Relaxed crystal structures

LaCuOTe (P21/m), no spin, relaxed in r2SCAN:
{"group": "P2_1/m", "cell": {"a": 4.19, "b": 4.18, "c": 9.351, "beta": 91.62}, "sites": [["La", "2e", 0.2402, 0.25, 0.3737], ["Cu", "2e", 0.794, 0.25, 0.0013], ["O", "2e", 0.7495, 0.25, 0.5], ["Te", "2e", 0.2718, 0.25, 0.8275]]}

LaCuOTe (P4/nmm), relaxed in HSEsol:
{"group": "P4/nmm", "origin": 2, "cell": {"a": 4.138, "c": 9.266}, "sites": [["La", "2c", 0.25, 0.25, 0.3739], ["Cu", "2a", 0.75, 0.25, 0], ["O", "2b", 0.75, 0.25, 0.5], ["Te", "2c", 0.25, 0.25, 0.8245]]}
